Relaxed structures from a DFT study of a Ge dangling bond (backed by two Ge and one Si) near the interface of SiO2 on relaxed Si0.25Ge0.75(001)

They can include metastable forms and reference structures, such as a clean host or a free molecule. Learned potentials proposed many of the starting structures, and made any amorphous part.

A reaction's end (Ge70H5O72Si66, charge +1), relaxed in HSE06:
213
Lattice="11.2212 0 0 0 11.2212 0 0.0683 0.5976 30.4881" pbc="T T T"
O 10.517 5.558 0.095
O 11.131 0.327 0.368
O 3.564 11.103 0.426
Ge 1.639 7.416 0.462
O 5.393 9.298 0.451
Si 4.759 4.878 0.701
Si 6.684 6.372 0.729
Ge 6.562 1.137 0.796
Si 0.976 1.493 0.799
Si 10.1 10.363 0.81
Si 9.616 4.474 0.899
Si 5.886 8.36 1.712
Si 2.752 0.362 1.807
Ge 2.883 5.843 1.875
Ge 5.659 3.063 1.991
Ge 0.104 8.644 1.961
Ge 8.403 0.19 2.088
Ge 11.073 3.049 2.104
Ge 8.316 5.758 2.332
Ge 4.189 1.553 3.323
Ge 1.473 4.411 3.336
Ge 4.301 7.272 3.284
Ge 7.034 9.798 3.335
Ge 1.588 10.023 3.317
Ge 9.878 7.273 3.423
Ge 9.756 1.625 3.549
Ge 7.044 4.233 3.648
Si 2.858 3.017 4.749
Si 2.927 8.629 4.749
Ge 5.609 11.295 4.712
Ge 0.065 0.138 4.759
Ge 0.047 5.787 4.783
Ge 5.571 5.777 4.815
Si 8.504 8.615 4.831
Si 8.459 2.944 5.017
Ge 1.469 1.599 6.136
Ge 1.487 7.229 6.128
Ge 7.012 1.49 6.206
Si 4.191 4.368 6.179
Si 9.881 4.393 6.216
Ge 7.077 7.188 6.159
Si 4.236 9.971 6.171
Si 9.874 9.988 6.176
Ge 2.864 0.163 7.558
Ge 0.055 2.991 7.572
Ge 5.602 2.967 7.56
Ge 2.83 5.776 7.567
Ge 8.476 5.777 7.587
Ge 0.042 8.601 7.564
Ge 5.646 8.604 7.555
Ge 8.481 11.344 7.59
Ge 4.22 1.585 9.022
Ge 9.862 1.579 8.994
Ge 7.065 4.34 8.988
Ge 1.455 4.365 9.015
Ge 4.237 7.197 8.98
Ge 9.847 7.206 9.014
Ge 1.467 9.978 9.006
Ge 7.067 9.959 9.012
Si 2.859 3 10.407
Si 8.488 2.976 10.379
Ge 11.229 5.746 10.409
Ge 5.624 5.757 10.381
Si 2.871 8.589 10.392
Si 8.448 8.592 10.402
Ge 0.04 11.38 10.42
Ge 5.653 11.384 10.412
Si 9.82 9.966 11.742
Ge 1.477 1.615 11.804
Ge 7.1 1.606 11.789
Si 9.832 4.332 11.778
Si 4.227 4.372 11.77
Ge 1.467 7.162 11.76
Ge 7.042 7.185 11.774
Si 4.25 9.964 11.756
Ge 8.435 5.725 13.144
Ge 11.193 8.547 13.087
Ge 0.031 3.015 13.218
Ge 5.672 3.06 13.158
Ge 2.841 5.721 13.205
Ge 5.596 8.576 13.191
Ge 2.921 11.388 13.153
Ge 8.5 11.371 13.182
Ge 1.404 9.96 14.417
Ge 4.355 1.611 14.574
Ge 9.852 1.606 14.634
Ge 9.846 7.092 14.55
Ge 4.149 7.192 14.64
Ge 7.099 9.926 14.574
Ge 1.459 4.35 14.726
Ge 7.012 4.464 14.683
Si 8.52 8.531 15.924
Si 2.669 8.6 15.919
Ge 0.097 11.352 15.941
Si 2.898 2.877 16.033
Si 8.441 3.025 15.985
Ge 5.77 11.374 15.991
Ge 11.249 5.822 16.131
Ge 5.581 5.921 16.139
Ge 3.782 10.379 17.021
Si 2.056 0.87 17.109
Si 10.322 9.519 17.097
Si 7.225 1.56 17.337
Si 0.838 7.841 17.256
Si 4.279 4.296 17.375
Si 7.079 7.386 17.425
Ge 9.924 4.204 17.485
H 10.946 3.156 17.954
O 8.425 0.911 18.28
O 7.775 6.274 18.37
Si 5.553 2.668 18.536
O 3.317 5.08 18.49
O 6.505 8.539 18.455
H 3.986 10.023 18.49
O 9.896 9.952 18.628
O 1.868 0.822 18.765
O 1.019 7.71 18.903
O 4.369 1.607 18.95
Si 8.899 5.496 19.226
Si 9.015 11.088 19.366
O 0.916 5.227 19.642
Si 2.938 1.594 19.703
O 2.298 3.052 19.842
Si 2.404 4.632 19.752
O 9.96 6.594 19.787
O 6.211 3.175 19.924
Si 6.664 9.161 19.945
Si 0.339 6.703 19.972
O 7.715 10.379 20.024
O 9.976 0.613 20.455
O 8.158 4.814 20.501
O 5.219 9.693 20.476
Si 6.716 4.26 20.985
O 7.155 8.019 21
O 5.601 5.426 21.056
O 3.196 1 21.165
O 3.007 5.13 21.152
O 3.989 7.516 21.267
O 0.685 7.146 21.481
Si 4.239 5.984 21.704
Si 4.431 9.001 21.72
Si 10.572 11.469 21.925
O 3.138 9.837 22.183
O 10.076 9.955 22.159
O 0.959 11.466 22.169
O 6.864 3.493 22.386
Si 2.565 11.349 22.354
Si 6.941 8.012 22.606
O 5.545 8.805 22.908
O 9.912 1.237 23.013
Si 0.515 6.904 23.063
O 6.901 6.501 23.162
O 4.22 5.841 23.314
O 11.043 5.484 23.389
O 8.15 8.704 23.372
Si 9.675 9.148 23.482
O 10.746 7.988 23.705
O 3.104 0.651 23.791
O 1.932 7.01 23.817
Si 6.583 3.052 23.904
O 5.21 2.225 24.06
Si 9.343 1.955 24.335
O 9.877 3.453 24.342
O 7.734 2.017 24.354
Si 3.211 6.308 24.487
Si 10.144 4.991 24.633
Si 7.181 5.926 24.649
Si 4.088 1.38 24.848
O 6.57 4.426 24.786
O 8.779 5.832 24.824
O 9.696 10.065 24.776
O 2.803 5.008 25.341
O 3.94 7.374 25.457
O 9.829 1.22 25.697
O 3.201 2.432 25.685
O 6.539 6.984 25.712
O 4.75 11.569 25.932
O 10.958 5.133 26.015
Si 10.241 10.912 25.988
O 0.631 10.774 26.122
Si 3.215 3.869 26.391
Si 5.205 7.583 26.438
O 5.228 9.15 26.877
O 4.642 4.182 27.08
Si 4.514 10.575 27.193
O 9.585 10.315 27.347
O 2.916 10.426 27.404
Si 1.43 11.016 27.508
O 2.175 3.837 27.603
Si 10.714 5.052 27.594
O 1.339 1.363 27.83
O 5.038 6.703 27.792
O 9.206 5.53 27.968
O 10.939 3.536 28.158
Si 5.226 5.153 28.218
O 0.548 6.081 28.281
Si 1.181 2.859 28.381
O 6.773 4.7 28.387
O 5.064 11.178 28.635
H 7.624 2.094 28.719
Si 10.294 9.754 28.68
O 0.635 10.215 28.674
H 7.946 1.429 28.848
O 10.313 8.158 28.866
Si 8.054 5.385 29.082
Si 0.134 7.069 29.493
O 4.493 4.982 29.654
O 7.532 6.792 29.745
O 1.57 2.842 29.944
O 9.492 10.403 29.925
O 8.634 4.423 30.28
Si 5.061 11.3 30.256
H 2.717 9.021 30.401
